Relaxed point defects in PtB (R-3m)

Each is one defect in a periodic cell, named by the atoms that it adds and removes. Nearby atoms may have rearranged, and its site needn't be the most stable one. Unless it was free, the lattice is the bulk crystal's, which may come from another functional.

One interstitial H atom (B26HPt26), relaxed in r2SCAN with the lattice free:
53
Lattice="-4.6328 -4.4579 5.6792 -6.1771 1.7832 -5.6792 -9.2656 -8.9158 -5.6792" pbc="T T T"
Pt -13.883 -6.218 -9.776
Pt -17.019 -9.817 -7.357
Pt -12.374 -7.138 -7.357
Pt -10.84 -4.461 -7.356
Pt -9.292 -1.79 -7.356
B -18.569 -10.712 -6.233
B -13.9 -8.046 -6.176
B -10.824 -8.033 -6.233
B -12.38 -5.352 -6.197
B -9.296 -5.355 -6.206
B -16.981 -9.793 -5.224
B -13.921 -9.811 -5.215
B -12.413 -7.118 -5.224
B -9.294 -7.121 -5.247
B -10.842 -4.461 -5.219
B -7.75 -4.465 -5.215
B -9.291 -1.792 -5.219
Pt -15.46 -10.704 -4.057
Pt -10.881 -8.005 -4.096
Pt -9.299 -5.355 -4.067
Pt -12.385 -5.345 -4.057
Pt -7.754 -2.686 -4.057
Pt -6.202 -0.054 -4.096
Pt -13.922 -8.037 -4.041
H -9.293 -8.92 -3.344
Pt -13.923 -11.584 -1.703
Pt -12.385 -8.918 -1.676
Pt -10.839 -6.238 -1.678
Pt -7.745 -6.243 -1.676
Pt -9.285 -3.578 -1.703
Pt -6.201 -3.568 -1.677
Pt -4.659 -0.9 -1.676
Pt -9.293 -8.92 -1.616
B -10.839 -4.448 -0.554
B -10.865 -9.825 -0.497
B -12.383 -7.137 -0.518
B -9.29 -7.105 -0.497
B -7.748 -4.458 -0.526
B -4.66 -4.462 -0.523
B -6.203 -1.789 -0.518
B -3.112 -1.789 -0.526
B -9.278 -3.577 0.432
B -1.584 -0.905 0.432
B -9.293 -8.92 0.514
B -10.837 -6.282 0.455
B -7.75 -6.242 0.465
B -6.2 -3.567 0.46
Pt -10.846 -9.81 1.638
Pt -9.287 -7.129 1.638
Pt -7.747 -4.455 1.612
Pt -4.66 -4.462 1.613
Pt -3.111 -1.791 1.612
Pt -6.214 -5.356 3.976

One interstitial C atom (B32CPt32), relaxed in r2SCAN with the lattice free:
65
Lattice="-6.2343 -3.5993 -5.6203 0 -7.1987 5.6203 -6.2343 3.5993 5.6203" pbc="T T T"
Pt -4.63 -2.677 -3.988
Pt -6.244 -3.608 -1.649
B -6.215 -7.2 -0.552
B -4.666 -4.517 -0.552
B -9.34 -1.787 -0.552
B -6.242 -1.787 -0.552
B -7.791 -4.501 -0.479
B -3.162 -1.829 -0.484
B -6.165 -8.956 0.482
B -7.791 -6.285 0.477
B -4.653 -6.313 0.486
B -3.12 -3.683 0.482
B -9.335 -3.61 0.477
B -6.247 -3.61 0.477
B -10.835 -0.866 0.482
B -7.791 -0.878 0.486
B -4.747 -0.866 0.482
B -1.557 -0.902 0.578
Pt -9.348 -7.172 1.597
Pt -6.234 -7.172 1.597
Pt -1.557 -4.552 1.632
Pt -10.882 -4.515 1.597
Pt -7.791 -4.501 1.637
Pt -4.7 -4.514 1.597
Pt -9.325 -1.818 1.597
Pt -6.257 -1.818 1.597
Pt -4.718 0.923 1.632
Pt -7.791 -9.686 1.677
Pt -3.11 -7.204 1.653
Pt -12.281 -1.909 1.677
Pt -3.301 -1.909 1.677
Pt -7.791 0.903 1.653
C -1.557 -0.902 2.183
Pt -4.654 -8.096 3.981
Pt -7.791 -8.049 3.982
Pt -9.345 -5.398 3.982
Pt -6.238 -5.398 3.982
Pt -3.109 -5.421 3.981
Pt -10.863 -2.728 3.982
Pt -7.791 -2.708 3.982
Pt -4.719 -2.728 3.982
Pt -1.557 -2.689 3.971
Pt -9.336 0.013 3.981
Pt -6.246 0.013 3.981
Pt -3.104 -0.009 3.971
B -10.904 -6.298 5.115
B -7.791 -6.283 5.138
B -4.679 -6.298 5.115
B -1.557 -6.247 5.136
B -9.334 -3.611 5.138
B -6.249 -3.611 5.138
B -3.133 -3.601 5.068
B -7.791 -0.908 5.115
B -4.682 -0.918 5.068
B -6.186 1.77 5.136
B -9.32 -5.384 6.111
B -6.262 -5.384 6.111
B -3.183 -5.356 6.102
B -7.791 -2.736 6.111
B -4.695 -2.714 6.106
B -6.228 -0.084 6.102
Pt -6.238 -3.605 7.273
Pt -4.694 -4.497 9.601
Pt -6.239 -1.821 9.601
Pt -7.791 -4.501 9.717

One interstitial N atom (B32NPt32), relaxed in r2SCAN with the lattice free:
65
Lattice="-6.3215 -3.6498 -5.7463 -0.0365 -7.0927 5.6514 -6.1607 3.5147 5.6514" pbc="T T T"
Pt -7.824 -2.957 -4.133
Pt -4.663 -2.577 -4.055
Pt -5.797 -5.117 -3.714
Pt -6.341 -3.556 -1.652
B -6.368 -7.205 -0.604
B -7.89 -4.568 -0.604
B -4.777 -4.528 -0.556
B -9.343 -1.898 -0.561
B -6.259 -1.807 -0.516
B -3.204 -1.833 -0.513
B -6.356 -9.006 0.418
B -7.879 -6.32 0.372
B -9.444 -3.657 0.418
B -1.673 -1.149 0.423
B -7.752 -0.946 0.391
B -4.79 -6.297 0.452
B -6.315 -3.656 0.452
B -3.236 -3.639 0.47
B -4.721 -0.929 0.453
B -10.654 -0.85 0.465
Pt -9.443 -7.222 1.537
Pt -6.361 -7.207 1.549
Pt -7.889 -4.561 1.549
Pt -11.1 -4.439 1.519
Pt -3.216 -7.142 1.59
Pt -4.782 -4.531 1.607
Pt -9.19 -1.891 1.596
Pt -6.26 -1.87 1.59
Pt -7.76 0.821 1.57
Pt -4.64 0.84 1.64
Pt -1.718 -4.536 1.652
Pt -3.254 -1.875 1.652
Pt -7.839 -8.073 3.911
Pt -9.378 -5.408 3.911
Pt -6.244 -0.242 3.867
Pt -4.776 -8.02 3.96
Pt -6.255 -5.382 3.976
Pt -3.16 -5.336 4.021
Pt -10.877 -2.854 4
Pt -7.8 -2.782 3.96
Pt -4.668 -2.724 4.021
Pt -1.623 -2.708 3.975
Pt -9.354 -0.099 3.987
Pt -3.136 -0.022 4.022
B -6.221 1.709 4.605
B -10.943 -6.284 5.091
B -7.814 -6.282 5.08
B -9.321 -3.658 5.135
B -7.816 -0.999 5.139
B -1.596 -6.289 5.157
B -4.713 -6.249 5.155
B -6.235 -3.613 5.155
B -3.138 -3.582 5.184
B -4.712 -0.894 5.157
B -9.322 -5.382 6.042
N -6.643 1.466 6.024
B -6.222 -5.363 6.127
B -7.793 -2.765 6.104
B -6.459 -0.016 6.074
B -3.099 -5.393 6.172
B -4.687 -2.644 6.172
Pt -6.22 -3.58 7.291
Pt -7.959 -4.427 9.518
Pt -4.564 -4.406 9.689
Pt -6.215 -1.845 9.674

One interstitial O atom (B32OPt32), relaxed in r2SCAN with the lattice free:
65
Lattice="-6.1892 -3.5733 -5.7136 0 -7.1466 5.7136 -6.1892 3.5733 5.7136" pbc="T T T"
Pt -6.174 -5.399 -4.058
Pt -4.611 -2.69 -4.058
O -7.735 -2.692 -2.464
Pt -6.069 -3.654 -1.547
B -6.179 -7.164 -0.499
B -7.735 -4.511 -0.468
B -4.57 -4.519 -0.464
B -9.31 -1.783 -0.468
B -6.16 -1.783 -0.468
B -3.085 -1.804 -0.499
B -6.101 -8.895 0.423
B -1.546 -1.006 0.423
B -7.735 -6.27 0.496
B -4.622 -6.263 0.487
B -3.086 -3.602 0.487
B -10.834 -0.903 0.496
B -4.637 -0.903 0.496
B -9.262 -3.574 0.553
B -6.208 -3.574 0.553
B -7.735 -0.929 0.553
Pt -3.095 -7.16 1.663
Pt -9.299 -7.133 1.655
Pt -6.172 -7.133 1.655
Pt -10.821 -4.474 1.652
Pt -7.735 -4.502 1.685
Pt -4.649 -4.474 1.652
Pt -1.546 -4.477 1.663
Pt -9.303 -1.787 1.685
Pt -6.168 -1.787 1.685
Pt -3.107 -1.825 1.655
Pt -7.735 0.871 1.652
Pt -4.671 0.883 1.655
Pt -3.144 -5.342 3.991
Pt -4.624 -8.043 4.065
Pt -9.281 -5.355 4.051
Pt -6.189 -5.355 4.051
Pt -10.815 -2.699 4.051
Pt -7.735 -2.692 4.076
Pt -4.656 -2.699 4.051
Pt -1.546 -2.711 4.065
Pt -9.269 -0.022 4.051
Pt -6.202 -0.022 4.051
Pt -7.735 -7.915 4.166
Pt -3.212 -0.081 4.166
B -1.546 -6.265 4.943
B -10.83 -6.255 5.214
B -4.641 -6.255 5.214
B -7.735 -6.184 5.25
B -9.28 -3.584 5.235
B -6.19 -3.584 5.235
B -3.102 -3.59 5.214
B -7.735 -0.908 5.235
B -4.711 -0.946 5.25
B -6.197 1.769 5.214
B -3.181 -5.322 6.137
B -9.272 -5.357 6.201
B -6.199 -5.357 6.201
B -7.735 -2.692 6.223
B -4.659 -2.69 6.201
B -6.195 -0.029 6.201
Pt -1.546 -6.265 6.997
Pt -6.186 -3.586 7.376
Pt -7.735 -4.538 9.705
Pt -6.137 -1.769 9.705
Pt -4.657 -4.469 9.778
